Relaxed structures: P4/nmm PbClF(001) on I41/amd BaCu2O2(001)

2 cells of PbClF(001) on 1 of BaCu2O2(001), with [1-10] along [100]; the film is strained by −1.5% and −1.5% in the plane and +2.2% along its normal. The learned potential PET-MAD placed the film on the substrate, for up to three pairs of terminations. DFT then relaxed up to 6 Å on each side of the interface, with the rest of the substrate held and the rest of the film rigid, and the same atoms of each slab alone.

The interface (8 Ba, 12 Cl, 16 Cu, 12 F, 16 O and 12 Pb atoms), relaxed in r2SCAN+rVV10:
76
Lattice="5.6927 0 0 0 5.6927 0 0 0 53.76" pbc="T T F"
O 5.657 0.018 6.714
Cu 5.679 1.822 6.744
Ba 2.846 5.625 6.678
O 2.84 2.892 7.094
Cu 1.48 2.893 8.287
Cu 4.196 2.895 8.293
Ba 5.687 0.007 9.318
O 2.843 0.006 9.396
O 5.687 2.953 9.355
Cu 2.845 4.246 10.542
Cu 2.845 1.444 10.554
O 2.846 2.846 11.754
Ba 0 2.846 11.858
O 0 0 11.962
Cu 1.423 0 13.111
Cu 4.269 0 13.111
O 2.846 0 14.261
Ba 2.846 2.846 14.365
O 0 2.846 14.468
Cu 0 1.423 15.618
Cu 0 4.269 15.618
O 0 0 16.768
Ba 2.846 0 16.872
O 2.846 2.846 16.975
Cu 1.423 2.846 18.125
Cu 4.269 2.846 18.125
O 0 2.846 19.275
Ba 0 0 19.378
O 2.846 0 19.482
Cu 2.849 1.427 20.616
Cu 2.849 4.271 20.624
O 2.851 2.846 21.762
Ba 0.005 2.821 21.918
O 0.002 5.69 21.986
Cu 1.431 5.639 23.119
Cu 4.262 5.64 23.116
Ba 2.855 2.706 24.338
O 2.847 5.646 24.252
O 5.67 3.032 24.523
Cu 5.683 4.694 25.174
Cl 5.686 0.546 26.748
Cl 2.833 3.335 27.257
Pb 5.681 3.368 27.825
Pb 2.835 0.476 28.164
F 1.406 4.76 29.526
F 4.263 4.759 29.523
F 1.417 1.85 29.552
F 4.252 1.851 29.552
Pb 2.836 3.297 31.031
Pb 5.68 0.468 31.061
Cl 2.834 0.457 32.121
Cl 5.681 3.303 32.121
Cl 5.682 0.458 34.293
Cl 2.836 3.304 34.293
Pb 2.833 0.457 35.373
Pb 5.68 3.304 35.373
F 1.409 1.878 36.884
F 4.257 1.879 36.883
F 1.411 4.725 36.883
F 4.255 4.724 36.884
Pb 5.681 0.459 38.394
Pb 2.835 3.306 38.394
Cl 2.834 0.457 39.474
Cl 5.681 3.303 39.474
Cl 5.682 0.458 41.645
Cl 2.836 3.304 41.645
Pb 2.835 0.46 42.741
Pb 5.682 3.306 42.741
F 4.262 1.883 44.25
F 1.415 4.729 44.25
F 1.415 1.882 44.259
F 4.261 4.729 44.259
Pb 5.678 0.46 45.777
Pb 2.832 3.307 45.777
Cl 2.837 0.457 46.902
Cl 5.683 3.304 46.902

The strained slab of P4/nmm PbClF(001) alone (12 Cl, 12 F and 12 Pb atoms), relaxed in r2SCAN+rVV10:
36
Lattice="5.6927 0 0 0 5.6927 0 0 0 33.6" pbc="T T F"
Cl 5.67 0.42 6.821
Cl 2.824 3.267 6.822
Pb 2.821 0.421 7.938
Pb 5.667 3.267 7.939
F 1.398 1.844 9.444
F 4.245 1.845 9.444
F 1.398 4.691 9.443
F 4.245 4.691 9.445
Pb 5.668 0.422 10.952
Pb 2.821 3.267 10.952
Cl 2.821 0.42 12.039
Cl 5.668 3.266 12.039
Cl 5.669 0.421 14.21
Cl 2.823 3.267 14.21
Pb 2.82 0.42 15.29
Pb 5.667 3.267 15.29
F 1.396 1.841 16.801
F 4.244 1.842 16.8
F 1.398 4.688 16.8
F 4.242 4.687 16.801
Pb 5.668 0.422 18.311
Pb 2.822 3.269 18.311
Cl 2.821 0.42 19.391
Cl 5.668 3.266 19.391
Cl 5.669 0.421 21.562
Cl 2.823 3.267 21.562
Pb 2.822 0.423 22.658
Pb 5.669 3.269 22.658
F 1.402 1.845 24.176
F 4.249 1.845 24.167
F 1.403 4.692 24.167
F 4.248 4.691 24.176
Pb 5.665 0.423 25.694
Pb 2.819 3.269 25.694
Cl 2.824 0.42 26.819
Cl 5.67 3.267 26.819
